Relaxed structures from a DFT study of Al on N's site in a stack of amorphous HfO2 and amorphous SiO2 between TiN(001) electrodes with 1.7 more O per nm²

They can include metastable forms and reference structures, such as a clean host or a free molecule. Learned potentials proposed many of the starting structures, and made any amorphous part.

A periodic cell (AlHf35N64O122Si24Ti65), relaxed in r2SCAN:
311
Lattice="10.79 0 0 0 10.79 0 -0.2897 2.055 31.5144" pbc="T T T"
N 6.397 0.271 0.043
N 3.943 1.926 0.04
N 5.543 4.398 0.014
N 0.576 7.703 -0.001
N 8.864 9.389 0.041
N 2.248 10.2 0.018
N 8.068 2.721 0.094
Ti 3.498 3.993 0.136
N 9.71 5.255 0.067
Ti 1.016 5.669 0.127
Ti 5.125 6.471 0.139
N 7.197 6.865 0.06
Ti 2.651 8.121 0.132
N 4.699 8.529 0.052
Ti 4.32 10.612 0.079
Ti 5.969 2.312 0.16
Ti 6.418 0.241 2.138
N 8.484 0.669 2.095
Ti 10.559 1.074 2.07
N 1.821 1.492 2.069
Ti 3.873 1.884 2.124
N 5.989 2.317 2.122
Ti 8.123 2.72 2.108
N 10.137 3.154 2.079
Ti 1.372 3.518 2.124
N 3.485 3.981 2.107
N 7.64 4.805 2.096
Ti 9.669 5.229 2.111
N 0.986 5.646 2.091
Ti 3.07 6.064 2.114
N 5.154 6.477 2.109
Ti 7.249 6.907 2.106
N 9.291 7.308 2.077
Ti 0.528 7.753 2.127
N 2.644 8.145 2.105
Ti 4.751 8.574 2.145
N 6.816 8.967 2.09
Ti 8.885 9.392 2.119
N 0.162 9.804 2.062
Ti 2.217 10.246 2.093
N 4.319 10.627 2.113
Ti 5.613 4.401 2.16
N 10.546 1.087 4.229
Ti 5.979 2.314 4.212
N 1.409 3.563 4.218
Ti 3.477 3.978 4.208
N 5.563 4.396 4.233
N 9.713 5.221 4.208
Ti 1.01 5.647 4.196
N 3.073 6.057 4.242
Ti 5.143 6.469 4.192
N 7.225 6.881 4.238
N 0.582 7.725 4.207
Ti 2.653 8.139 4.21
N 4.734 8.55 4.226
N 8.886 9.382 4.228
Ti 4.308 10.638 4.213
N 6.399 11.036 4.243
Ti 8.474 0.677 4.29
Ti 1.828 1.495 4.272
N 3.896 1.913 4.253
N 8.055 2.739 4.253
Ti 10.124 3.147 4.278
Ti 7.645 4.805 4.257
Ti 9.296 7.293 4.257
Ti 6.808 8.967 4.256
Ti 0.182 9.81 4.251
N 2.241 10.22 4.254
N 5.973 2.321 6.341
Ti 1.408 3.578 6.322
N 3.477 3.99 6.311
Ti 5.544 4.397 6.304
N 7.637 4.806 6.346
Ti 9.722 5.229 6.29
N 0.999 5.648 6.326
N 5.154 6.476 6.313
N 9.302 7.298 6.338
Ti 0.599 7.722 6.297
N 2.677 8.138 6.32
Ti 4.756 8.542 6.293
Ti 8.881 9.368 6.252
N 0.158 9.786 6.336
Ti 6.413 11.041 6.346
N 8.473 0.66 6.386
Ti 10.543 1.062 6.365
N 1.82 1.499 6.37
Ti 3.903 1.938 6.416
Ti 8.022 2.733 6.405
N 10.118 3.147 6.375
Ti 3.092 6.051 6.38
Ti 7.206 6.878 6.401
N 6.817 8.963 6.375
Ti 2.224 10.211 6.418
N 4.32 10.626 6.361
Ti 9.385 7.126 8.338
Ti 0.336 9.761 8.35
Ti 8.431 0.745 8.41
Ti 1.753 1.545 8.432
Ti 5.962 2.308 8.437
Ti 10.14 3.197 8.411
Ti 3.462 3.996 8.369
N 5.538 4.408 8.377
Ti 7.615 4.788 8.418
N 9.73 5.189 8.425
Ti 0.959 5.681 8.408
Ti 5.196 6.477 8.394
N 0.602 7.717 8.398
Ti 2.696 8.138 8.397
N 4.764 8.565 8.399
Ti 6.69 8.986 8.412
Ti 4.374 10.598 8.371
N 3.871 1.914 8.536
N 1.379 3.602 8.452
N 3.089 6.062 8.514
N 7.27 6.907 8.539
N 6.393 11.026 8.486
N 10.536 1.058 8.584
N 8.039 2.731 8.648
N 2.306 10.231 8.768
Al 9.132 9.209 10.008
O 5.86 2.515 10.516
O 9.33 7.381 10.493
O 2.925 8.059 10.473
O 0.095 9.75 10.483
O 8.674 11.031 10.485
O 1.668 1.913 10.614
O 3.137 4.008 10.582
O 7.661 4.841 10.553
O 1.008 5.798 10.585
Hf 3.261 6.092 10.649
O 5.209 6.473 10.575
O 7.391 8.932 10.649
Hf 3.881 2.095 10.665
O 10.075 2.997 10.726
Hf 7.152 6.799 10.692
Hf 7.798 2.908 10.889
Hf 2.187 9.786 10.959
Hf 10.608 0.98 11.104
O 3.956 10.833 11.275
Hf 1.045 3.914 11.379
Hf 10.521 7.027 12.066
Hf 7.871 10.236 12.281
O 1.37 8.133 12.408
O 6.768 1.179 12.527
O 1.266 11.056 12.472
O 10.49 5.025 12.634
O 2.64 5.496 12.637
O 9.344 1.14 12.68
O 3.819 2.159 12.746
O 7.147 6.693 12.847
O 9.393 8.838 12.777
O 7.973 3.521 12.876
O 6.057 9.524 12.954
O 5.097 4.469 13.169
Hf 4.867 11.229 13.228
O 1.383 3.128 13.445
Hf 6.839 4.88 13.829
Hf 2.326 7.15 13.855
O 4.158 7.732 13.88
Hf 3.379 3.915 13.963
Hf 8.01 1.837 14.136
O 10.458 6.958 14.205
Hf 6.116 7.926 14.2
Hf 1.8 1.082 14.274
O 3.305 10.389 14.29
O 8.214 10.45 14.426
Hf 10.623 4.745 14.636
Hf 9.84 8.982 14.79
O 1.777 5.482 15.046
O 0.182 10.757 14.985
O 5.943 11.659 14.966
O 3.509 2.086 15.093
O 9.659 2.945 15.068
O 6.756 3.272 15.205
O 6.048 6.186 15.244
O 1.689 8.387 15.382
O 8.537 5.205 15.514
O 7.992 8.146 15.474
O 4.187 4.273 15.826
O 5.504 9.114 15.798
Hf 3.504 9.23 16.09
O 1.26 2.028 16.212
O 8.17 1.482 16.268
Hf 5.088 2.314 16.282
Hf 7.111 10.345 16.285
O 3.454 7.064 16.515
Hf 10.235 1.144 16.556
O 10.302 7.904 16.713
Hf 8.186 3.525 16.822
O -0.054 5.325 16.762
Hf 1.385 6.825 16.825
Hf 4.98 5.752 16.88
Hf 8.6 6.739 16.917
O 9.185 10.117 16.92
O 3.116 10.879 16.989
O 6.198 3.945 17.54
O 6.063 11.615 17.548
O 9.867 2.802 17.745
O 6.702 6.809 17.703
Hf 2.22 1.597 17.985
O 4.076 2.575 18.121
O 0.486 11.094 18.119
O 1.461 8.486 18.189
O 6.991 9.382 18.172
O 8.655 5 18.285
Hf 10.295 9.242 18.409
O 4.133 9.008 18.546
Hf 0.057 4.323 18.614
O 1.592 5.815 18.642
O 4.454 6.255 18.772
O 9.116 7.491 18.998
O 1.483 3.132 19.076
Hf 5.736 7.974 19.077
O 7.512 2.174 19.175
Hf 5.785 3.116 19.336
Hf 7.018 11.035 19.351
Hf 2.515 9.208 19.721
O 8.993 10.368 19.924
O 2.712 11.349 19.88
Hf 2.93 5.768 20.128
Hf 8.403 5.959 20.148
O 5.313 12.044 20.155
O 0.44 9.335 20.383
O 7.022 4.352 20.572
O 4.565 4.521 20.641
O 10.144 4.805 20.563
O 6.296 6.708 20.64
O 6.293 9.417 20.619
O 3.046 7.618 20.716
Si 3.904 11.73 20.907
Si 10.001 10.061 21.189
Si 5.871 5.267 21.3
O 1.709 5.155 21.582
O 4.124 10.279 21.637
O 3.727 2.168 21.938
O 10.551 11.353 21.947
Si 0.284 4.555 21.971
Si 5.671 9.842 22.049
O 8.4 6.253 22.064
O 0.386 2.986 22.301
O 9.289 9.082 22.27
O 6.516 11.154 22.513
O 5.742 5.216 22.889
Si 0.438 1.559 23.018
O 5.633 8.751 23.222
O 10.355 5.195 23.27
O 1.97 11.897 23.333
Si 3.355 1.906 23.527
O 6.56 2.813 23.511
Si 8.918 5.906 23.543
O 0.645 8.485 23.604
Si 9.818 8.668 23.764
Si 6.221 12.058 23.854
O 3.189 9.212 24.027
Si 6.401 4.327 24.096
O 4.617 11.87 24.131
O 9.126 7.317 24.295
O 7.864 4.971 24.357
O 10.496 12.232 24.449
O 3.175 3.202 24.463
Si 4.614 8.574 24.472
Si 1.759 8.899 24.714
O 4.329 7.014 24.786
O 9.541 9.837 24.832
O 7.092 11.486 25.042
O 5.396 4.274 25.365
O 1.243 10.228 25.454
Si -0.22 10.935 25.451
Si 3.847 3.928 25.774
O 1.96 7.673 25.756
O 5.145 9.201 25.864
Si 3.293 6.8 26.044
O 2.965 5.247 26.066
Si 7.169 11.58 26.672
O 10.254 11.356 26.939
O 7.883 2.207 26.956
O 7.875 10.202 27.14
O 3.763 3.13 27.157
O 5.633 11.731 27.18
O 4.01 7.379 27.384
Si 4.929 8.729 27.433
O 8.216 4.805 27.584
O 8.679 7.493 27.602
O 1.709 12.438 27.632
O 10.192 3.015 27.817
Si 8.591 3.264 27.976
Si 0.129 12.371 28.026
O 6.328 8.467 28.147
Si 7.919 8.878 28.109
O 4.172 9.897 28.282
Si 2.833 2.55 28.373
Si 8.543 6.118 28.523
Si 5.008 11.28 28.607
O 3.938 12.394 29.201
O 2.093 3.519 29.4
O 9.808 5.633 29.431
O 8.103 2.899 29.465
O 8.683 9.286 29.464
O -0.087 11.798 29.492
O 7.346 6.495 29.551
O 6.251 11.056 29.568
Ti 8.157 2.752 31.288
Ti 1.618 3.565 31.282
Ti 9.896 5.252 31.259
Ti 8.965 9.338 31.282
Ti -0.116 11.833 31.338
Ti 7.301 6.828 31.366
Ti 6.518 11.047 31.426
N 10.28 3.172 31.504
N 1.144 5.628 31.495
N 2.777 8.113 31.477

A periodic cell (AlHf35N64O122Si24Ti65), relaxed in r2SCAN:
311
Lattice="10.79 0 0 0 10.79 0 -0.2897 2.055 31.5144" pbc="T T T"
N 10.555 1.091 0.006
N 5.528 4.372 0.03
N 0.559 7.678 0.019
N 2.232 10.176 0.034
N 6.383 0.244 0.057
N 3.928 1.899 0.061
N 8.047 2.694 0.108
N 9.693 5.23 0.086
Ti 0.997 5.645 0.144
N 7.181 6.839 0.073
Ti 2.636 8.092 0.148
N 4.682 8.503 0.066
N 8.849 9.364 0.056
Ti 4.305 10.581 0.096
Ti 5.954 2.286 0.174
Ti 3.479 3.969 0.153
Ti 5.109 6.446 0.154
Ti 6.396 0.214 2.144
N 8.464 0.641 2.116
Ti 10.54 1.046 2.082
N 1.803 1.465 2.084
Ti 3.857 1.854 2.144
N 5.971 2.287 2.14
Ti 8.104 2.69 2.126
N 10.118 3.127 2.093
Ti 1.357 3.491 2.14
N 3.467 3.954 2.123
N 7.621 4.777 2.114
Ti 9.653 5.203 2.128
N 0.967 5.62 2.109
Ti 3.049 6.038 2.129
N 5.134 6.45 2.124
Ti 7.231 6.878 2.122
N 9.272 7.283 2.096
Ti 0.506 7.728 2.147
N 2.625 8.118 2.121
N 6.798 8.941 2.107
Ti 8.862 9.367 2.135
N 0.143 9.777 2.081
Ti 2.203 10.219 2.109
N 4.302 10.6 2.129
Ti 5.593 4.369 2.173
Ti 4.736 8.548 2.164
N 10.524 1.057 4.242
Ti 5.967 2.278 4.245
N 1.387 3.536 4.233
Ti 3.455 3.955 4.218
N 5.545 4.367 4.245
N 9.691 5.195 4.226
Ti 0.986 5.622 4.215
Ti 5.123 6.439 4.212
N 0.558 7.699 4.227
Ti 2.63 8.111 4.23
N 4.713 8.521 4.242
N 8.866 9.353 4.246
Ti 4.291 10.606 4.228
Ti 8.45 0.643 4.314
Ti 1.805 1.464 4.291
N 3.875 1.884 4.262
N 8.036 2.708 4.264
Ti 10.103 3.117 4.293
Ti 7.626 4.775 4.274
N 3.05 6.03 4.26
N 7.205 6.851 4.25
Ti 9.274 7.269 4.277
Ti 6.787 8.945 4.274
Ti 0.156 9.783 4.27
N 2.219 10.192 4.27
N 6.379 11.005 4.283
N 5.956 2.284 6.342
Ti 1.388 3.554 6.333
N 3.456 3.961 6.318
Ti 5.519 4.359 6.314
Ti 9.701 5.208 6.31
N 0.973 5.624 6.346
N 5.127 6.444 6.324
Ti 0.562 7.698 6.321
N 2.644 8.11 6.334
Ti 4.723 8.521 6.309
Ti 8.859 9.337 6.288
N 8.45 0.625 6.407
Ti 10.519 1.035 6.387
N 1.794 1.471 6.375
Ti 3.883 1.9 6.411
Ti 8.007 2.696 6.41
N 10.097 3.123 6.386
N 7.615 4.775 6.357
Ti 3.062 6.024 6.402
Ti 7.186 6.856 6.409
N 9.277 7.269 6.37
N 6.79 8.927 6.373
N 0.141 9.762 6.37
Ti 2.212 10.186 6.438
N 4.296 10.591 6.375
Ti 6.379 10.988 6.442
Ti 8.463 0.713 8.44
Ti 1.712 1.521 8.425
Ti 5.962 2.333 8.401
Ti 10.115 3.176 8.421
Ti 3.428 3.993 8.369
N 5.518 4.359 8.414
Ti 7.601 4.746 8.418
N 9.704 5.19 8.442
Ti 0.937 5.655 8.426
Ti 5.152 6.429 8.401
Ti 9.357 7.133 8.397
N 0.553 7.698 8.438
Ti 2.654 8.101 8.4
N 4.733 8.512 8.411
Ti 6.679 8.888 8.402
Ti 0.246 9.727 8.404
Ti 4.296 10.545 8.436
N 3.853 1.893 8.492
N 1.358 3.58 8.477
N 7.244 6.858 8.536
N 10.497 1.033 8.589
N 3.055 6.039 8.552
N 8.039 2.7 8.653
N 2.233 10.201 8.715
N 6.388 10.95 8.672
O 5.953 2.207 10.46
O 7.61 4.803 10.549
O 9.265 7.368 10.545
O 2.866 8.076 10.484
O 0.067 9.762 10.511
O 1.7 1.798 10.601
Hf 3.855 2.115 10.584
O 3.113 4.007 10.624
O 0.999 5.769 10.623
O 5.167 6.459 10.572
O 7.22 8.907 10.555
O 8.565 11.092 10.618
O 10.077 2.996 10.676
Hf 3.22 6.113 10.704
Hf 7.115 6.75 10.68
Al 9.066 9.22 10.783
Hf 2.195 9.838 10.882
O 4.171 10.788 10.885
Hf 6.414 10.781 10.916
Hf 7.885 2.913 10.989
Hf 10.585 0.969 11.19
Hf 1.045 3.869 11.412
Hf 10.543 6.959 12.087
O 6.855 1.299 12.486
O 1.38 8.013 12.496
O 1.326 10.973 12.472
O 4.004 2.09 12.614
O 9.473 8.888 12.559
O 10.581 4.968 12.692
O 2.687 5.466 12.714
O 5.87 9.729 12.747
O 9.647 1.466 12.813
O 7.18 6.757 12.798
O 8.045 3.644 12.886
O 5.195 4.435 13.008
O 1.587 2.982 13.293
Hf 4.845 11.316 13.544
O 4.267 7.712 13.59
Hf 3.509 3.814 13.789
Hf 6.837 4.95 13.845
Hf 2.466 7.159 13.926
Hf 6.15 8.106 14.012
Hf 8.108 1.811 14.058
O 10.144 6.983 14.159
Hf 1.74 1.063 14.286
O 3.229 10.371 14.312
O 8.271 10.499 14.501
Hf 9.724 9.083 14.551
Hf 10.447 4.959 14.711
O 3.641 1.998 14.947
O 0.119 10.788 15.04
O 6.047 11.74 15.018
O 9.673 3.105 15.129
O 1.571 5.645 15.113
O 5.97 6.346 15.124
O 6.751 3.327 15.176
O 1.718 8.463 15.359
O 8.427 5.314 15.542
O 7.954 8.266 15.48
O 5.445 9.251 15.636
O 4.169 4.279 15.697
O 8.203 1.568 16.211
O 1.302 2.05 16.199
Hf 3.497 9.308 16.199
Hf 5.107 2.364 16.308
Hf 7.15 10.382 16.276
O 3.448 7.093 16.357
Hf 10.228 1.223 16.604
O 10.256 8.151 16.682
Hf 8.182 3.584 16.787
O 10.546 5.587 16.836
Hf 4.97 5.789 16.76
Hf 1.303 6.979 16.8
Hf 8.603 6.868 16.935
O 3.209 11.041 16.98
O 9.021 10.385 17.301
O 6.178 3.972 17.505
O 6.098 11.684 17.543
O 9.901 2.903 17.742
O 6.662 6.832 17.653
Hf 2.22 1.679 18.013
O 4.088 2.642 18.12
O 6.867 9.367 18.135
O 1.49 8.606 18.169
O 0.526 11.172 18.153
O 8.596 5.041 18.315
O 4.084 9.034 18.448
Hf 10.292 9.344 18.456
Hf 0.026 4.442 18.621
O 1.555 5.92 18.592
O 4.401 6.263 18.656
O 1.519 3.287 19.046
O 9.114 7.538 18.993
Hf 5.671 7.964 19.039
O 7.563 2.183 19.159
Hf 5.839 3.118 19.314
Hf 7.083 11.023 19.305
Hf 2.529 9.243 19.741
O 2.744 11.393 19.874
Hf 2.923 5.758 20.046
O 9.006 10.36 20.006
Hf 8.369 6 20.144
O 5.364 12.044 20.135
O 0.477 9.359 20.423
O 7.021 4.348 20.591
O 4.557 4.532 20.585
O 10.122 4.841 20.567
O 6.267 6.694 20.599
O 3.13 7.617 20.641
O 6.3 9.41 20.587
Si 3.955 11.747 20.891
Si 10.028 10.062 21.248
Si 5.848 5.259 21.284
O 1.697 5.207 21.536
O 4.14 10.279 21.605
O 3.784 2.172 21.94
Si 0.286 4.589 21.958
Si 5.69 9.831 22.021
O 10.558 11.374 21.981
O 8.373 6.292 22.069
O 0.41 3.019 22.304
O 9.32 9.072 22.311
O 6.525 11.14 22.512
O 5.714 5.196 22.873
Si 0.461 1.592 23.029
O 5.639 8.739 23.196
O 10.348 5.221 23.256
O 1.993 11.912 23.312
Si 3.384 1.904 23.521
O 6.566 2.802 23.514
Si 8.906 5.922 23.536
O 0.664 8.471 23.637
Si 9.84 8.659 23.804
Si 6.235 12.044 23.853
O 3.207 9.212 24.02
Si 6.395 4.321 24.082
O 4.631 11.856 24.137
O 7.853 4.978 24.339
O 9.13 7.314 24.324
O 3.192 3.195 24.463
Si 4.632 8.565 24.455
O 10.535 12.256 24.469
Si 1.785 8.907 24.728
O 4.339 7.007 24.772
O 9.573 9.846 24.854
O 7.107 11.474 25.043
O 5.404 4.271 25.364
O 1.277 10.246 25.455
Si -0.188 10.95 25.46
Si 3.856 3.924 25.775
O 1.99 7.689 25.778
O 5.169 9.185 25.851
Si 3.315 6.794 26.04
O 2.971 5.244 26.059
Si 7.184 11.569 26.672
O 10.269 11.354 26.949
O 7.898 2.195 26.959
O 7.891 10.193 27.148
O 3.765 3.13 27.163
O 5.65 11.723 27.186
O 4.045 7.358 27.378
Si 4.947 8.718 27.421
O 8.214 4.791 27.599
O 8.687 7.479 27.621
O 1.713 12.434 27.645
O 10.195 3.008 27.847
Si 8.592 3.251 27.989
Si 0.134 12.363 28.044
O 6.34 8.461 28.148
Si 7.93 8.868 28.117
O 4.179 9.885 28.262
Si 2.841 2.542 28.379
Si 8.538 6.104 28.538
Si 5.013 11.265 28.605
O 3.942 12.379 29.202
O 2.098 3.503 29.415
O 8.091 2.878 29.475
O 9.799 5.613 29.452
O 8.682 9.271 29.48
O -0.086 11.778 29.506
O 7.338 6.479 29.563
O 6.241 11.031 29.582
Ti 8.14 2.725 31.298
Ti 1.606 3.54 31.29
Ti 9.883 5.227 31.278
Ti 8.948 9.315 31.299
Ti 7.284 6.802 31.379
Ti 6.499 11.019 31.44
Ti -0.129 11.807 31.352
N 1.128 5.6 31.511
N 2.76 8.087 31.492

A periodic cell (Hf35N65O122Si24Ti65), relaxed in r2SCAN:
311
Lattice="10.79 0 0 0 10.79 0 -0.2897 2.055 31.5144" pbc="T T T"
N 6.373 0.303 0.038
N 3.921 1.958 0.036
N 5.524 4.431 0.01
N 0.552 7.737 0.001
N 4.674 8.563 0.048
N 8.846 9.42 0.027
N 2.233 10.235 0.022
N 8.041 2.751 0.094
Ti 3.472 4.03 0.128
N 9.689 5.282 0.064
Ti 0.989 5.707 0.125
Ti 5.104 6.507 0.131
N 7.174 6.895 0.059
Ti 2.633 8.155 0.131
Ti 4.299 10.637 0.068
Ti 5.949 2.345 0.152
Ti 6.397 0.279 2.126
N 8.459 0.701 2.092
Ti 10.531 1.116 2.054
N 1.797 1.532 2.062
Ti 3.851 1.925 2.119
N 5.964 2.353 2.119
Ti 8.094 2.759 2.116
N 10.114 3.19 2.073
Ti 1.358 3.556 2.116
N 3.462 4.017 2.105
Ti 5.579 4.438 2.147
N 7.616 4.84 2.092
Ti 9.653 5.263 2.109
N 0.963 5.681 2.095
Ti 3.041 6.092 2.111
N 5.127 6.512 2.109
Ti 7.23 6.933 2.109
N 9.269 7.345 2.08
Ti 0.502 7.779 2.125
N 2.619 8.178 2.098
Ti 4.735 8.605 2.141
N 6.794 9.001 2.086
Ti 8.854 9.429 2.107
N 0.135 9.841 2.061
Ti 2.19 10.289 2.106
N 4.298 10.663 2.104
N 10.52 1.123 4.22
N 3.869 1.951 4.238
Ti 5.961 2.349 4.225
N 8.033 2.773 4.234
N 1.378 3.608 4.216
Ti 3.45 4.027 4.206
N 5.541 4.437 4.226
N 9.683 5.269 4.215
Ti 0.974 5.697 4.192
N 3.042 6.104 4.238
Ti 5.115 6.51 4.206
N 7.204 6.923 4.227
N 0.552 7.77 4.214
Ti 2.626 8.175 4.208
N 4.713 8.589 4.224
Ti 6.794 9.011 4.235
N 8.862 9.42 4.217
Ti 0.139 9.844 4.228
N 2.21 10.26 4.219
Ti 4.293 10.675 4.22
N 6.377 0.282 4.25
Ti 8.447 0.708 4.287
Ti 1.796 1.535 4.262
Ti 10.097 3.186 4.267
Ti 7.621 4.844 4.255
Ti 9.271 7.343 4.253
N 5.952 2.357 6.335
Ti 1.358 3.632 6.322
N 3.446 4.038 6.307
Ti 5.529 4.44 6.301
Ti 9.69 5.277 6.311
N 0.964 5.703 6.336
N 5.125 6.514 6.314
Ti 0.553 7.773 6.309
N 2.634 8.189 6.329
Ti 4.714 8.583 6.3
N 6.793 8.998 6.347
Ti 8.876 9.415 6.322
Ti 2.212 10.262 6.329
N 4.291 10.67 6.345
N 8.446 0.699 6.367
Ti 10.513 1.111 6.373
N 1.786 1.548 6.357
Ti 3.862 1.979 6.388
Ti 8.019 2.779 6.354
N 10.089 3.194 6.369
N 7.611 4.847 6.353
Ti 3.051 6.106 6.384
Ti 7.192 6.929 6.365
N 9.277 7.345 6.372
N 0.146 9.843 6.371
Ti 6.375 11.051 6.391
Ti 8.446 0.649 8.424
Ti 1.739 1.569 8.416
Ti 5.956 2.43 8.397
Ti 10.089 3.253 8.421
N 1.342 3.662 8.435
Ti 3.415 4.089 8.361
N 5.513 4.437 8.374
Ti 7.611 4.821 8.432
N 9.694 5.27 8.399
Ti 0.913 5.738 8.428
Ti 5.133 6.504 8.39
N 0.565 7.779 8.428
Ti 2.645 8.238 8.42
N 4.723 8.601 8.363
Ti 6.792 8.961 8.419
N 8.884 9.402 8.42
Ti 4.275 10.607 8.358
N 3.851 1.972 8.487
N 8.018 2.778 8.542
N 7.214 6.901 8.528
Ti 9.33 7.354 8.472
Ti 0.182 9.787 8.484
N 2.242 10.287 8.451
N 10.503 1.109 8.576
N 3.045 6.147 8.556
N 6.336 11.023 8.625
O 5.936 2.313 10.441
O 8.356 0.758 10.482
O 3.134 4.124 10.515
O 7.566 4.801 10.478
O 5.161 6.468 10.509
O 2.858 8.244 10.456
O 6.856 8.879 10.486
O 0.473 9.94 10.508
O 1.676 1.924 10.6
Hf 3.848 2.209 10.613
O 10.083 3.103 10.578
O 0.999 5.835 10.553
O 9.211 7.146 10.564
Hf 3.218 6.252 10.728
Hf 7.168 6.828 10.739
Hf 6.455 10.759 10.9
Hf 10.481 0.986 11.031
O 4.178 10.921 11.017
Hf 7.915 2.885 11.071
Hf 1.043 3.966 11.363
Hf 2.231 9.834 11.567
Hf 10.491 7.039 12.071
O 6.662 1.33 12.549
O 1.429 8.155 12.5
O 9.354 1.616 12.586
O 3.801 2.316 12.623
O 10.46 4.994 12.609
O 2.531 5.457 12.621
O 0.971 11.252 12.562
O 7.079 6.751 12.844
O 5.845 9.74 12.847
O 7.899 3.671 12.91
O 9.542 8.616 12.864
O 5.055 4.572 13.243
Hf 4.806 11.469 13.438
O 4.164 7.597 13.513
O 1.363 3.168 13.562
O 3.062 10.418 13.582
Hf 6.807 4.97 13.936
Hf 2.335 7.121 13.942
Hf 3.394 3.922 14.012
Hf 5.985 8.094 14
Hf 8.034 1.756 14.072
Hf 1.72 1.08 14.314
O -0.013 6.829 14.311
Hf 0.01 4.651 14.582
O 8.359 10.503 14.562
Hf 9.774 9.006 14.711
O 3.666 1.918 14.926
O 9.67 2.979 15.11
O 1.958 5.38 15.112
O 0.217 10.7 15.099
O 5.998 11.599 15.058
O 6.749 3.248 15.202
O 5.936 6.343 15.253
O 8.452 5.27 15.539
O 1.947 8.399 15.497
O 7.991 8.206 15.552
O 5.377 9.125 15.741
O 4.228 4.119 15.903
O 8.182 1.501 16.288
O 1.302 2.015 16.255
Hf 7.158 10.286 16.294
Hf 5.152 2.231 16.36
Hf 10.216 1.112 16.621
O 3.496 6.907 16.619
Hf 3.568 9.085 16.61
Hf 8.263 3.54 16.739
O -0.023 5.262 16.724
O 10.353 7.947 16.746
Hf 1.387 6.776 16.816
O 3.228 10.97 16.84
Hf 5.053 5.652 16.887
Hf 8.62 6.766 16.932
O 9.103 10.207 17.231
O 6.283 3.815 17.588
O 6.141 11.559 17.623
O 9.896 2.761 17.787
O 6.751 6.689 17.773
Hf 2.248 1.55 18.025
O 4.133 2.476 18.182
O 1.606 8.506 18.207
O 6.913 9.244 18.172
O 0.552 11.056 18.161
O 8.727 4.969 18.287
Hf 10.354 9.215 18.457
Hf 0.085 4.294 18.596
O 4.143 8.959 18.63
O 1.573 5.834 18.653
O 4.498 6.165 18.802
O 9.164 7.451 19.029
O 1.59 3.164 19.062
Hf 5.766 7.84 19.136
O 7.599 2.006 19.369
Hf 5.898 2.967 19.382
Hf 7.086 10.887 19.383
Hf 2.51 9.079 19.903
O 2.732 11.237 19.889
O 9.042 10.221 20.004
Hf 2.957 5.596 20.099
Hf 8.451 5.893 20.149
O 5.349 11.895 20.181
O 0.483 9.191 20.466
O 7.084 4.268 20.594
O 4.622 4.395 20.645
O 10.189 4.741 20.564
O 6.346 6.612 20.679
O 6.328 9.295 20.664
O 3.104 7.44 20.756
Si 3.933 11.62 20.907
Si 5.91 5.162 21.308
Si 10.03 9.925 21.268
O 1.76 5.016 21.59
O 4.121 10.148 21.634
O 3.736 2.053 21.939
Si 0.315 4.459 21.969
O -0.173 11.218 21.989
O 8.461 6.185 22.076
Si 5.682 9.74 22.072
O 0.356 2.882 22.292
O 9.301 8.975 22.352
O 6.505 11.062 22.538
O 5.769 5.148 22.898
Si 0.44 12.265 23.045
O 10.407 5.108 23.279
O 5.638 8.67 23.261
O 1.974 11.856 23.395
Si 3.369 1.848 23.537
O 6.545 2.738 23.499
Si 8.963 5.806 23.55
O 0.66 8.405 23.667
Si 9.831 8.56 23.842
Si 6.216 11.987 23.861
Si 6.425 4.251 24.096
O 3.191 9.152 24.062
O 4.615 11.8 24.155
O 7.905 4.857 24.346
O 3.217 3.172 24.443
O 9.16 7.194 24.353
Si 4.618 8.517 24.509
O 10.468 12.138 24.459
O 4.344 6.96 24.835
Si 1.769 8.842 24.769
O 9.545 9.729 24.91
O 7.099 11.447 25.056
O 5.43 4.22 25.376
O 1.242 10.173 25.498
Si -0.23 10.864 25.485
Si 3.874 3.884 25.769
O 1.98 7.628 25.822
O 5.14 9.162 25.896
O 2.987 5.195 26.092
Si 3.312 6.748 26.094
Si 7.151 11.569 26.681
O 7.85 2.205 26.961
O 10.242 11.328 26.961
O 3.774 3.079 27.148
O 7.865 10.201 27.159
O 5.61 11.705 27.179
O 4.029 7.334 27.433
Si 4.924 8.703 27.466
O 8.203 4.811 27.576
O 8.668 7.499 27.604
O 1.689 12.44 27.624
O 10.169 3.01 27.797
Si 8.57 3.268 27.967
Si 0.111 12.371 28.022
Si 7.913 8.88 28.122
O 6.324 8.472 28.186
O 4.158 9.874 28.305
Si 2.822 2.539 28.363
Si 8.528 6.122 28.517
Si 4.99 11.267 28.611
O 3.913 12.378 29.205
O 2.091 3.523 29.385
O 9.796 5.645 29.426
O 8.088 2.923 29.463
O 7.334 6.498 29.549
O 8.684 9.293 29.47
O -0.095 11.824 29.499
O 6.237 11.069 29.571
Ti 8.137 2.785 31.286
Ti 1.605 3.592 31.261
Ti 9.881 5.286 31.253
Ti 8.944 9.369 31.285
Ti -0.146 11.858 31.341
Ti 7.281 6.856 31.359
Ti 6.499 11.077 31.432
N 10.26 3.206 31.501
N 1.123 5.658 31.485
N 2.757 8.15 31.476
